Relaxed structures from a DFT study of an adlayer of chd on Rh(111)

They can include metastable forms and reference structures, such as a clean host or a free molecule. Learned potentials proposed many of the starting structures, and made any amorphous part.

A slab (C6H8Rh64), relaxed in rev-vdW-DF2 with the first 32 atoms held:
78
Lattice="10.7803 0 0 -5.3901 9.336 0 0 0 25" pbc="T T F"
Rh 0 1.556 6
Rh 2.695 1.556 6
Rh 5.39 1.556 6
Rh 8.085 1.556 6
Rh -1.347 3.89 6
Rh 1.347 3.89 6
Rh 4.043 3.89 6
Rh 6.738 3.89 6
Rh -2.695 6.224 6
Rh 0 6.224 6
Rh 2.695 6.224 6
Rh 5.39 6.224 6
Rh -4.043 8.558 6
Rh -1.348 8.558 6
Rh 1.348 8.558 6
Rh 4.043 8.558 6
Rh 1.347 0.778 8.2
Rh 4.043 0.778 8.2
Rh 6.738 0.778 8.2
Rh 9.433 0.778 8.2
Rh 0 3.112 8.2
Rh 2.695 3.112 8.2
Rh 5.39 3.112 8.2
Rh 8.085 3.112 8.2
Rh -1.347 5.446 8.2
Rh 1.347 5.446 8.2
Rh 4.043 5.446 8.2
Rh 6.738 5.446 8.2
Rh -2.695 7.78 8.2
Rh 0 7.78 8.2
Rh 2.695 7.78 8.2
Rh 5.39 7.78 8.2
Rh 2.693 0.003 10.366
Rh 8.074 0.002 10.394
Rh 1.338 2.333 10.358
Rh 4.056 2.33 10.373
Rh 6.746 2.322 10.379
Rh 9.419 2.326 10.37
Rh -0.005 4.671 10.361
Rh 2.694 4.685 10.368
Rh 5.387 4.672 10.368
Rh 8.079 4.666 10.36
Rh -1.351 7.008 10.355
Rh 1.346 7.016 10.375
Rh 4.031 7.021 10.371
Rh 6.727 7.008 10.363
Rh 0.019 9.329 10.388
Rh 5.368 9.334 10.372
Rh 0.027 1.58 12.512
Rh 2.686 1.566 12.528
Rh 5.364 1.574 12.537
Rh -1.354 3.91 12.527
Rh 1.345 3.894 12.526
Rh 4.033 3.903 12.531
Rh 6.732 3.906 12.526
Rh -2.708 6.227 12.525
Rh -0.025 6.21 12.518
Rh 2.686 6.203 12.523
Rh 5.386 6.228 12.53
Rh -4.051 8.561 12.527
Rh -1.39 8.55 12.52
Rh 8.113 1.589 12.627
Rh 4.037 8.586 12.621
Rh 1.296 8.542 12.704
H 5.46 1.406 14.559
C 3.43 9.059 14.624
C 8.552 1.181 14.666
C 2.253 8.204 14.703
C 0.932 8.739 14.82
H 9.459 1.759 14.903
H 2.409 7.139 14.92
H 0.143 8.028 15.088
H 4.346 8.684 15.108
C 6.099 0.82 15.292
H 7.216 2.673 15.508
C 7.391 1.588 15.567
H 5.456 0.802 16.19
H 7.706 1.373 16.61

A slab (C6H8Rh64), relaxed in rev-vdW-DF2 with the first 32 atoms held:
78
Lattice="10.7803 0 0 -5.3901 9.336 0 0 0 25" pbc="T T F"
Rh 0 1.556 6
Rh 2.695 1.556 6
Rh 5.39 1.556 6
Rh 8.085 1.556 6
Rh -1.347 3.89 6
Rh 1.347 3.89 6
Rh 4.043 3.89 6
Rh 6.738 3.89 6
Rh -2.695 6.224 6
Rh 0 6.224 6
Rh 2.695 6.224 6
Rh 5.39 6.224 6
Rh -4.043 8.558 6
Rh -1.348 8.558 6
Rh 1.348 8.558 6
Rh 4.043 8.558 6
Rh 1.347 0.778 8.2
Rh 4.043 0.778 8.2
Rh 6.738 0.778 8.2
Rh 9.433 0.778 8.2
Rh 0 3.112 8.2
Rh 2.695 3.112 8.2
Rh 5.39 3.112 8.2
Rh 8.085 3.112 8.2
Rh -1.347 5.446 8.2
Rh 1.347 5.446 8.2
Rh 4.043 5.446 8.2
Rh 6.738 5.446 8.2
Rh -2.695 7.78 8.2
Rh 0 7.78 8.2
Rh 2.695 7.78 8.2
Rh 5.39 7.78 8.2
Rh 2.685 0.022 10.374
Rh 5.382 0.006 10.367
Rh 10.773 0.006 10.366
Rh -1.348 2.339 10.36
Rh 6.729 2.339 10.356
Rh 1.349 2.355 10.38
Rh 4.034 2.363 10.39
Rh 0.009 4.669 10.368
Rh 2.693 4.668 10.393
Rh 5.373 4.667 10.375
Rh 8.079 4.673 10.362
Rh -1.347 7.004 10.359
Rh 1.355 6.991 10.372
Rh 4.027 6.992 10.374
Rh 6.718 7.003 10.366
Rh 2.69 9.334 10.362
Rh 2.686 1.548 12.536
Rh 5.408 1.54 12.521
Rh -0.02 1.557 12.526
Rh 8.082 1.557 12.524
Rh -1.375 3.892 12.525
Rh 6.754 3.889 12.52
Rh -2.709 6.238 12.526
Rh 5.404 6.24 12.519
Rh -0.048 6.251 12.514
Rh -4.056 8.561 12.53
Rh -1.362 8.563 12.528
Rh 1.34 8.566 12.527
Rh 4.029 8.568 12.531
Rh 1.288 3.913 12.628
Rh 2.662 6.219 12.62
Rh 4.074 3.871 12.707
H 2.757 1.716 14.559
C 2.539 5.468 14.624
C 1.409 4.508 14.663
C 3.868 4.875 14.707
C 4.064 3.464 14.826
H 0.455 5.005 14.899
H 4.711 5.543 14.923
H 5.072 3.138 15.101
H 2.405 6.448 15.108
C 2.945 2.562 15.291
H 0.782 2.605 15.505
C 1.635 3.299 15.565
H 3.279 2.013 16.191
H 1.662 3.678 16.608

A slab (C6H8Rh64), relaxed in rev-vdW-DF2 with the first 32 atoms held:
78
Lattice="10.7803 0 0 -5.3901 9.336 0 0 0 25" pbc="T T F"
Rh 0 1.556 6
Rh 2.695 1.556 6
Rh 5.39 1.556 6
Rh 8.085 1.556 6
Rh -1.347 3.89 6
Rh 1.347 3.89 6
Rh 4.043 3.89 6
Rh 6.738 3.89 6
Rh -2.695 6.224 6
Rh 0 6.224 6
Rh 2.695 6.224 6
Rh 5.39 6.224 6
Rh -4.043 8.558 6
Rh -1.348 8.558 6
Rh 1.348 8.558 6
Rh 4.043 8.558 6
Rh 1.347 0.778 8.2
Rh 4.043 0.778 8.2
Rh 6.738 0.778 8.2
Rh 9.433 0.778 8.2
Rh 0 3.112 8.2
Rh 2.695 3.112 8.2
Rh 5.39 3.112 8.2
Rh 8.085 3.112 8.2
Rh -1.347 5.446 8.2
Rh 1.347 5.446 8.2
Rh 4.043 5.446 8.2
Rh 6.738 5.446 8.2
Rh -2.695 7.78 8.2
Rh 0 7.78 8.2
Rh 2.695 7.78 8.2
Rh 5.39 7.78 8.2
Rh 5.381 0.006 10.352
Rh 8.095 -0.001 10.365
Rh -1.347 2.333 10.365
Rh 1.342 2.332 10.358
Rh 4.035 2.339 10.363
Rh 6.732 2.346 10.358
Rh -2.706 4.689 10.37
Rh -0.006 4.671 10.361
Rh 2.694 4.673 10.356
Rh 5.386 4.695 10.39
Rh -1.36 7.008 10.356
Rh 1.35 7.006 10.361
Rh 4.053 7.003 10.378
Rh 6.722 7.008 10.387
Rh -5.377 9.321 10.398
Rh -2.714 9.33 10.382
Rh -0.006 1.575 12.526
Rh 2.689 1.576 12.526
Rh 5.385 1.565 12.524
Rh 8.069 1.574 12.524
Rh -1.355 3.892 12.527
Rh 1.334 3.891 12.527
Rh 4.024 3.885 12.525
Rh 6.73 3.874 12.521
Rh -2.67 6.214 12.527
Rh -0.002 6.228 12.521
Rh 2.655 6.211 12.517
Rh -1.314 8.581 12.508
Rh 1.324 8.571 12.52
Rh 3.996 8.579 12.53
Rh -4.011 8.571 12.736
Rh 5.341 6.22 12.752
H 3.653 8.487 14.418
C -3.606 7.424 14.634
C 6.201 6.333 14.733
C 4.809 6.62 14.834
H -2.549 7.165 14.792
C -4.025 8.778 14.858
H 6.576 5.347 15.023
H 2.151 0.157 15.126
H 4.159 5.805 15.164
C 4.338 8.012 15.2
H -0.296 0.698 15.431
C 5.446 8.999 15.577
H 3.61 7.926 16.028
H -5.119 8.893 16.66

A slab (C6H8Rh64), relaxed in rev-vdW-DF2 with the first 32 atoms held:
78
Lattice="10.7803 0 0 -5.3901 9.336 0 0 0 25" pbc="T T F"
Rh 0 1.556 6
Rh 2.695 1.556 6
Rh 5.39 1.556 6
Rh 8.085 1.556 6
Rh -1.347 3.89 6
Rh 1.347 3.89 6
Rh 4.043 3.89 6
Rh 6.738 3.89 6
Rh -2.695 6.224 6
Rh 0 6.224 6
Rh 2.695 6.224 6
Rh 5.39 6.224 6
Rh -4.043 8.558 6
Rh -1.348 8.558 6
Rh 1.348 8.558 6
Rh 4.043 8.558 6
Rh 1.347 0.778 8.2
Rh 4.043 0.778 8.2
Rh 6.738 0.778 8.2
Rh 9.433 0.778 8.2
Rh 0 3.112 8.2
Rh 2.695 3.112 8.2
Rh 5.39 3.112 8.2
Rh 8.085 3.112 8.2
Rh -1.347 5.446 8.2
Rh 1.347 5.446 8.2
Rh 4.043 5.446 8.2
Rh 6.738 5.446 8.2
Rh -2.695 7.78 8.2
Rh 0 7.78 8.2
Rh 2.695 7.78 8.2
Rh 5.39 7.78 8.2
Rh 2.688 0 10.364
Rh 5.383 0.008 10.359
Rh 8.079 0.001 10.361
Rh 10.776 0 10.357
Rh 1.347 2.341 10.363
Rh 9.423 2.339 10.359
Rh 4.043 2.352 10.373
Rh 6.729 2.35 10.367
Rh -0.008 4.668 10.367
Rh 2.706 4.669 10.373
Rh 5.386 4.677 10.395
Rh 8.061 4.666 10.378
Rh -1.367 6.992 10.374
Rh 1.353 6.993 10.366
Rh 4.047 6.997 10.376
Rh 6.714 6.988 10.389
Rh 5.384 1.522 12.512
Rh 8.088 1.549 12.526
Rh -0.007 1.565 12.525
Rh 2.683 1.563 12.527
Rh -1.348 3.885 12.527
Rh 1.334 3.891 12.53
Rh -2.69 6.234 12.537
Rh -0.004 6.225 12.53
Rh 2.659 6.247 12.524
Rh -4.044 8.594 12.52
Rh -1.353 8.558 12.528
Rh 1.332 8.559 12.526
Rh 4.025 8.59 12.518
Rh 6.736 3.846 12.629
Rh 4.053 3.881 12.618
Rh 5.38 6.274 12.705
C 4.749 4.184 14.623
H -2.858 6.196 14.562
C 6.137 3.664 14.663
C 4.62 5.634 14.707
C 5.758 6.49 14.823
H 6.165 2.588 14.897
H 3.626 6.047 14.924
H 3.956 3.591 15.105
H 5.557 7.533 15.09
C 7.089 5.951 15.292
H 8.102 4.039 15.511
C 7.082 4.448 15.568
H -3.376 6.511 16.191
H 6.732 4.289 16.609

A slab (C6H8Rh64), relaxed in rev-vdW-DF2 with the first 32 atoms held:
78
Lattice="10.7803 0 0 -5.3901 9.336 0 0 0 25" pbc="T T F"
Rh 0 1.556 6
Rh 2.695 1.556 6
Rh 5.39 1.556 6
Rh 8.085 1.556 6
Rh -1.347 3.89 6
Rh 1.347 3.89 6
Rh 4.043 3.89 6
Rh 6.738 3.89 6
Rh -2.695 6.224 6
Rh 0 6.224 6
Rh 2.695 6.224 6
Rh 5.39 6.224 6
Rh -4.043 8.558 6
Rh -1.348 8.558 6
Rh 1.348 8.558 6
Rh 4.043 8.558 6
Rh 1.347 0.778 8.2
Rh 4.043 0.778 8.2
Rh 6.738 0.778 8.2
Rh 9.433 0.778 8.2
Rh 0 3.112 8.2
Rh 2.695 3.112 8.2
Rh 5.39 3.112 8.2
Rh 8.085 3.112 8.2
Rh -1.347 5.446 8.2
Rh 1.347 5.446 8.2
Rh 4.043 5.446 8.2
Rh 6.738 5.446 8.2
Rh -2.695 7.78 8.2
Rh 0 7.78 8.2
Rh 2.695 7.78 8.2
Rh 5.39 7.78 8.2
Rh 5.382 0.004 10.366
Rh 8.075 0.016 10.366
Rh 10.774 0.002 10.362
Rh -1.354 2.349 10.375
Rh 1.339 2.339 10.356
Rh 4.042 2.339 10.362
Rh 6.739 2.352 10.374
Rh -2.696 4.67 10.393
Rh -0.029 4.661 10.39
Rh 2.686 4.672 10.367
Rh 5.404 4.667 10.372
Rh -4.038 6.993 10.369
Rh -1.365 6.99 10.38
Rh 1.324 7 10.373
Rh 4.042 7.001 10.359
Rh -2.7 9.334 10.36
Rh 0.01 1.541 12.519
Rh 8.08 1.535 12.519
Rh 2.693 1.558 12.524
Rh 5.376 1.562 12.531
Rh 1.372 3.882 12.521
Rh 4.033 3.892 12.527
Rh 0.004 6.236 12.536
Rh 2.685 6.233 12.528
Rh 5.343 6.251 12.514
Rh -4.057 8.58 12.525
Rh -1.358 8.574 12.526
Rh 1.339 8.568 12.53
Rh 4.024 8.563 12.526
Rh 6.727 3.92 12.621
Rh -2.744 6.262 12.629
Rh -1.313 3.871 12.707
C 7.326 4.394 14.624
H -0.104 6.097 14.56
C 8.508 3.545 14.707
C -3.195 5.854 14.664
C -0.956 4.086 14.825
H 8.355 2.48 14.924
H 6.675 6.427 14.901
H -0.165 3.38 15.098
H 6.412 4.015 15.109
C -0.74 5.507 15.292
H -1.867 7.354 15.505
C -2.037 6.268 15.566
H -0.098 5.495 16.191
H -2.351 6.053 16.609

A slab (C12H16Rh64), relaxed in rev-vdW-DF2 with the first 32 atoms held:
92
Lattice="10.7803 0 0 -5.3901 9.336 0 0 0 25" pbc="T T F"
Rh 0 1.556 6
Rh 2.695 1.556 6
Rh 5.39 1.556 6
Rh 8.085 1.556 6
Rh -1.347 3.89 6
Rh 1.347 3.89 6
Rh 4.043 3.89 6
Rh 6.738 3.89 6
Rh -2.695 6.224 6
Rh 0 6.224 6
Rh 2.695 6.224 6
Rh 5.39 6.224 6
Rh -4.043 8.558 6
Rh -1.348 8.558 6
Rh 1.348 8.558 6
Rh 4.043 8.558 6
Rh 1.347 0.778 8.2
Rh 4.043 0.778 8.2
Rh 6.738 0.778 8.2
Rh 9.433 0.778 8.2
Rh 0 3.112 8.2
Rh 2.695 3.112 8.2
Rh 5.39 3.112 8.2
Rh 8.085 3.112 8.2
Rh -1.347 5.446 8.2
Rh 1.347 5.446 8.2
Rh 4.043 5.446 8.2
Rh 6.738 5.446 8.2
Rh -2.695 7.78 8.2
Rh 0 7.78 8.2
Rh 2.695 7.78 8.2
Rh 5.39 7.78 8.2
Rh 6.73 7.002 10.346
Rh 2.702 0.013 10.366
Rh 5.398 0.019 10.386
Rh 8.076 0.001 10.388
Rh 10.774 0.004 10.355
Rh 1.357 2.323 10.389
Rh 4.037 2.337 10.388
Rh 6.728 2.316 10.386
Rh 9.419 2.324 10.372
Rh 0.007 4.668 10.369
Rh 2.696 4.672 10.382
Rh 5.37 4.658 10.37
Rh 8.072 4.661 10.352
Rh -1.343 7.02 10.362
Rh 1.353 7.023 10.386
Rh 4.034 7.03 10.384
Rh -0.019 1.57 12.498
Rh -1.368 3.906 12.524
Rh 1.306 3.907 12.532
Rh 6.757 3.912 12.509
Rh -2.691 6.222 12.518
Rh -0.016 6.231 12.527
Rh 2.692 6.227 12.523
Rh 5.415 6.214 12.506
Rh -4.025 8.529 12.491
Rh -1.357 8.53 12.517
Rh 8.044 1.545 12.615
Rh 5.347 1.629 12.616
Rh 4.025 3.936 12.64
Rh 1.323 8.555 12.649
Rh 2.636 1.533 12.685
Rh 4.1 8.547 12.67
C 7.946 0.773 14.623
C 4.721 2.147 14.616
H 1.243 3.497 14.608
H 3.235 6.44 14.597
C 9.333 0.338 14.653
C 3.632 1.178 14.667
C 4.304 3.57 14.706
C 1.552 9.015 14.702
H 10.099 1.11 14.818
C 2.262 1.569 14.795
C 4.31 8.3 14.79
H 3.884 0.124 14.857
H 5.954 0.038 15.002
H 1.567 0.761 15.048
H 5.149 4.223 14.979
H 5.363 8.1 15.018
H 7.731 1.734 15.119
H 5.646 1.882 15.144
C 1.903 2.935 15.33
C 3.331 7.288 15.329
H 1.187 7.075 15.598
C 1.952 7.867 15.621
C 3.128 3.781 15.656
H 2.84 4.835 15.715
H 1.261 2.824 16.224
H 3.758 6.816 16.233
H 3.49 3.497 16.666
H 1.953 8.278 16.653

A slab (C12H16Rh64), relaxed in rev-vdW-DF2 with the first 32 atoms held:
92
Lattice="10.7803 0 0 -5.3901 9.336 0 0 0 25" pbc="T T F"
Rh 0 1.556 6
Rh 2.695 1.556 6
Rh 5.39 1.556 6
Rh 8.085 1.556 6
Rh -1.347 3.89 6
Rh 1.347 3.89 6
Rh 4.043 3.89 6
Rh 6.738 3.89 6
Rh -2.695 6.224 6
Rh 0 6.224 6
Rh 2.695 6.224 6
Rh 5.39 6.224 6
Rh -4.043 8.558 6
Rh -1.348 8.558 6
Rh 1.348 8.558 6
Rh 4.043 8.558 6
Rh 1.347 0.778 8.2
Rh 4.043 0.778 8.2
Rh 6.738 0.778 8.2
Rh 9.433 0.778 8.2
Rh 0 3.112 8.2
Rh 2.695 3.112 8.2
Rh 5.39 3.112 8.2
Rh 8.085 3.112 8.2
Rh -1.347 5.446 8.2
Rh 1.347 5.446 8.2
Rh 4.043 5.446 8.2
Rh 6.738 5.446 8.2
Rh -2.695 7.78 8.2
Rh 0 7.78 8.2
Rh 2.695 7.78 8.2
Rh 5.39 7.78 8.2
Rh 8.093 0.001 10.346
Rh 6.739 2.34 10.342
Rh 0.003 0.003 10.378
Rh -1.332 2.33 10.373
Rh 1.325 2.338 10.403
Rh 4.021 2.344 10.357
Rh -2.698 4.676 10.352
Rh -0.002 4.677 10.362
Rh 2.679 4.686 10.375
Rh 5.379 4.687 10.351
Rh -4.048 7.029 10.383
Rh -1.336 6.998 10.381
Rh 1.342 6.992 10.398
Rh 4.019 7.01 10.402
Rh -2.715 9.331 10.373
Rh -0.006 9.332 10.359
Rh 2.723 1.579 12.514
Rh 5.384 1.587 12.509
Rh 8.041 1.601 12.5
Rh -1.394 3.896 12.499
Rh 1.335 3.891 12.501
Rh 4.06 3.905 12.518
Rh 6.716 3.899 12.521
Rh -2.719 6.211 12.515
Rh 5.393 6.206 12.515
Rh -1.338 8.572 12.509
Rh 1.321 8.607 12.504
Rh 4.024 8.581 12.499
Rh -4.001 8.55 12.749
Rh -0.032 1.572 12.765
Rh -0.049 6.223 12.753
Rh 2.696 6.274 12.78
H 1.649 8.858 14.428
H 3.045 1.404 14.462
C 10.339 0.383 14.628
C 0.629 5.356 14.661
C 2.072 5.575 14.749
C -4.875 8.613 14.716
H 9.279 0.148 14.783
H 0.262 4.335 14.803
C -3.479 8.87 14.841
C 0.001 1.724 14.892
C -0.279 6.446 14.864
C 2.589 6.897 14.867
H 2.706 4.725 15.021
H 5.523 7.622 14.976
H -1.307 6.168 15.127
H -0.786 2.43 15.187
H 3.614 6.98 15.239
H -2.857 8.031 15.165
C 1.677 8.051 15.23
C 2.4 0.907 15.253
H -0.422 8.535 15.413
H 1.669 2.902 15.64
C 0.237 7.668 15.585
C 1.29 1.87 15.673
H 3.131 0.795 16.075
H 2.128 8.61 16.07
H 1.033 1.673 16.734
H 0.182 7.439 16.67

A slab (C12H16Rh64), relaxed in rev-vdW-DF2 with the first 32 atoms held:
92
Lattice="10.7803 0 0 -5.3901 9.336 0 0 0 25" pbc="T T F"
Rh 0 1.556 6
Rh 2.695 1.556 6
Rh 5.39 1.556 6
Rh 8.085 1.556 6
Rh -1.347 3.89 6
Rh 1.347 3.89 6
Rh 4.043 3.89 6
Rh 6.738 3.89 6
Rh -2.695 6.224 6
Rh 0 6.224 6
Rh 2.695 6.224 6
Rh 5.39 6.224 6
Rh -4.043 8.558 6
Rh -1.348 8.558 6
Rh 1.348 8.558 6
Rh 4.043 8.558 6
Rh 1.347 0.778 8.2
Rh 4.043 0.778 8.2
Rh 6.738 0.778 8.2
Rh 9.433 0.778 8.2
Rh 0 3.112 8.2
Rh 2.695 3.112 8.2
Rh 5.39 3.112 8.2
Rh 8.085 3.112 8.2
Rh -1.347 5.446 8.2
Rh 1.347 5.446 8.2
Rh 4.043 5.446 8.2
Rh 6.738 5.446 8.2
Rh -2.695 7.78 8.2
Rh 0 7.78 8.2
Rh 2.695 7.78 8.2
Rh 5.39 7.78 8.2
Rh 5.37 0.003 10.376
Rh 8.079 0.006 10.351
Rh -1.35 2.341 10.356
Rh 1.352 2.339 10.368
Rh 6.725 2.344 10.358
Rh 4.027 2.357 10.392
Rh -2.699 4.688 10.376
Rh 0.015 4.668 10.373
Rh 2.688 4.677 10.39
Rh 5.37 4.672 10.38
Rh -4.04 7.002 10.371
Rh -1.344 7.007 10.369
Rh 1.353 7.001 10.367
Rh 4.041 6.999 10.358
Rh -5.376 9.33 10.383
Rh -2.704 9.327 10.405
Rh -0.032 1.58 12.513
Rh 2.694 1.552 12.513
Rh 5.39 1.567 12.528
Rh 8.069 1.571 12.525
Rh -1.368 3.887 12.516
Rh 6.737 3.886 12.523
Rh 0.006 6.22 12.506
Rh 5.394 6.23 12.485
Rh 1.342 8.587 12.514
Rh 4.006 8.596 12.505
Rh 1.33 3.892 12.624
Rh -2.679 6.243 12.602
Rh 2.696 6.283 12.619
Rh -1.318 8.552 12.649
Rh 4.015 3.927 12.745
Rh -4.103 8.575 12.721
H 2.486 1.293 14.567
C -2.58 6.969 14.617
C 1.655 3.877 14.722
C 3.923 4.94 14.706
C 3.207 6.234 14.666
C -3.927 7.518 14.696
C -1.485 7.967 14.684
C 3.125 3.761 14.77
H 0.171 5.453 14.754
H 6.035 6.816 14.888
H 3.865 7.097 14.853
H -0.519 7.503 14.925
C -4.175 8.913 14.853
H 1.144 2.955 15.026
H 4.948 4.896 15.092
H -2.421 5.985 15.09
H -5.197 9.204 15.12
H 3.577 2.855 15.182
C 2.305 0.499 15.339
C 1.027 5.11 15.378
H 1.5 7.239 15.536
H 4.461 0.519 15.598
C 2.008 6.264 15.605
C -1.762 9.133 15.625
H 1.953 1.055 16.227
H 0.569 4.808 16.339
H 2.409 6.196 16.637
H -1.795 8.721 16.655

A slab (C12H16Rh64), relaxed in rev-vdW-DF2 with the first 32 atoms held:
92
Lattice="10.7803 0 0 -5.3901 9.336 0 0 0 25" pbc="T T F"
Rh 0 1.556 6
Rh 2.695 1.556 6
Rh 5.39 1.556 6
Rh 8.085 1.556 6
Rh -1.347 3.89 6
Rh 1.347 3.89 6
Rh 4.043 3.89 6
Rh 6.738 3.89 6
Rh -2.695 6.224 6
Rh 0 6.224 6
Rh 2.695 6.224 6
Rh 5.39 6.224 6
Rh -4.043 8.558 6
Rh -1.348 8.558 6
Rh 1.348 8.558 6
Rh 4.043 8.558 6
Rh 1.347 0.778 8.2
Rh 4.043 0.778 8.2
Rh 6.738 0.778 8.2
Rh 9.433 0.778 8.2
Rh 0 3.112 8.2
Rh 2.695 3.112 8.2
Rh 5.39 3.112 8.2
Rh 8.085 3.112 8.2
Rh -1.347 5.446 8.2
Rh 1.347 5.446 8.2
Rh 4.043 5.446 8.2
Rh 6.738 5.446 8.2
Rh -2.695 7.78 8.2
Rh 0 7.78 8.2
Rh 2.695 7.78 8.2
Rh 5.39 7.78 8.2
Rh 8.086 0.001 10.344
Rh -1.35 2.343 10.357
Rh 1.349 2.343 10.358
Rh 4.029 2.349 10.368
Rh 6.731 2.349 10.352
Rh -2.702 4.699 10.398
Rh 0.007 4.669 10.368
Rh 2.688 4.674 10.388
Rh 5.376 4.68 10.366
Rh -1.36 6.985 10.386
Rh 1.361 6.984 10.392
Rh 4.042 6.996 10.367
Rh 6.732 7.005 10.391
Rh -5.38 9.327 10.377
Rh -2.71 9.326 10.383
Rh -0.013 9.33 10.362
Rh 2.691 1.535 12.493
Rh -0.04 1.573 12.512
Rh 5.396 1.561 12.518
Rh 8.065 1.57 12.52
Rh -1.362 3.887 12.526
Rh 6.73 3.877 12.517
Rh -0.006 6.212 12.519
Rh 5.376 6.219 12.49
Rh -1.321 8.562 12.514
Rh 1.347 8.591 12.512
Rh 3.996 8.595 12.5
Rh 1.325 3.844 12.623
Rh 4.013 3.863 12.612
Rh 2.686 6.256 12.713
Rh -2.7 6.237 12.814
Rh -4.089 8.597 12.75
H -0.921 8.347 14.45
C 1.886 3.58 14.649
C 3.304 4.018 14.62
H 0.286 6.179 14.599
C 3.508 5.452 14.706
C 6.255 7.729 14.683
C 2.427 6.376 14.844
C -3.683 6.531 14.767
H 1.795 2.505 14.866
H 4.52 5.79 14.931
C -2.272 6.654 14.907
H 5.181 7.619 14.855
C -3.949 9.025 14.858
H 0.737 0.494 15.098
H 4.061 3.385 15.11
H 6.625 5.586 15.054
H 2.693 7.399 15.135
H -1.749 5.775 15.291
C 1.083 5.899 15.339
C -1.646 7.993 15.25
H 3.254 0.758 15.389
H -0.032 4.043 15.552
C 1.012 4.394 15.596
C -2.625 9.123 15.574
H -0.954 7.854 16.1
H 0.815 6.459 16.254
H 1.372 4.195 16.628
H -2.861 9.095 16.658

A slab (C18H24Rh64), relaxed in rev-vdW-DF2 with the first 32 atoms held:
106
Lattice="10.7803 0 0 -5.3901 9.336 0 0 0 25" pbc="T T F"
Rh 0 1.556 6
Rh 2.695 1.556 6
Rh 5.39 1.556 6
Rh 8.085 1.556 6
Rh -1.347 3.89 6
Rh 1.347 3.89 6
Rh 4.043 3.89 6
Rh 6.738 3.89 6
Rh -2.695 6.224 6
Rh 0 6.224 6
Rh 2.695 6.224 6
Rh 5.39 6.224 6
Rh -4.043 8.558 6
Rh -1.348 8.558 6
Rh 1.348 8.558 6
Rh 4.043 8.558 6
Rh 1.347 0.778 8.2
Rh 4.043 0.778 8.2
Rh 6.738 0.778 8.2
Rh 9.433 0.778 8.2
Rh 0 3.112 8.2
Rh 2.695 3.112 8.2
Rh 5.39 3.112 8.2
Rh 8.085 3.112 8.2
Rh -1.347 5.446 8.2
Rh 1.347 5.446 8.2
Rh 4.043 5.446 8.2
Rh 6.738 5.446 8.2
Rh -2.695 7.78 8.2
Rh 0 7.78 8.2
Rh 2.695 7.78 8.2
Rh 5.39 7.78 8.2
Rh 5.376 0.008 10.344
Rh 8.095 0.007 10.346
Rh 1.343 6.994 10.346
Rh 0.012 0.015 10.383
Rh 2.687 0.006 10.385
Rh -1.347 2.338 10.386
Rh 1.345 2.333 10.411
Rh 4.021 2.343 10.384
Rh 6.746 2.323 10.381
Rh -2.694 4.665 10.38
Rh 0.002 4.651 10.386
Rh 2.69 4.668 10.384
Rh 5.38 4.665 10.38
Rh -4.046 7.013 10.383
Rh -1.345 7.02 10.381
Rh 4.023 6.999 10.381
Rh 5.374 1.565 12.487
Rh 6.707 3.904 12.521
Rh -2.697 6.215 12.515
Rh -0.017 6.221 12.492
Rh 5.391 6.244 12.514
Rh 1.339 8.568 12.458
Rh 4.044 8.563 12.489
Rh 2.652 1.504 12.61
Rh -0.044 1.625 12.618
Rh -1.386 3.916 12.645
Rh 1.41 3.891 12.611
Rh 8.027 1.525 12.667
Rh 4.063 3.905 12.653
Rh 2.673 6.292 12.668
Rh -4.058 8.53 12.657
Rh -1.295 8.54 12.673
C 3.948 0.294 14.644
C 2.549 0.698 14.619
C 9.036 1.101 14.643
C -0.7 2.115 14.622
H 6.522 3.265 14.623
C 2.143 4.229 14.619
C 1.799 5.644 14.64
H -2.08 6.38 14.626
H 4.938 6.701 14.621
C -1.189 3.518 14.714
C 3.598 3.938 14.718
C -3.817 8.915 14.721
H 9.339 0.056 14.807
H 4.703 1.077 14.805
C 7.65 1.428 14.771
H 0.744 5.911 14.8
C 2.783 6.671 14.774
C -1.037 8.266 14.78
H 6.983 0.585 14.992
H 3.788 2.907 15.04
H -0.399 4.207 15.034
H 2.395 7.673 14.995
H 0.024 8.108 15.006
H -4.805 9.264 15.044
H 2.303 1.628 15.15
H 0.225 1.869 15.162
H 1.458 3.556 15.155
C 7.22 2.757 15.34
C 4.147 6.365 15.342
C -1.981 7.234 15.347
C 8.394 3.678 15.649
H 5.412 4.653 15.695
H 8.049 4.721 15.676
C 4.339 4.888 15.657
H 6.685 6.986 15.697
C -3.359 7.8 15.66
H 6.608 2.592 16.248
H 4.318 6.98 16.247
H -1.533 6.781 16.252
H 8.766 3.444 16.669
H 3.939 4.69 16.675
H -3.333 8.245 16.678
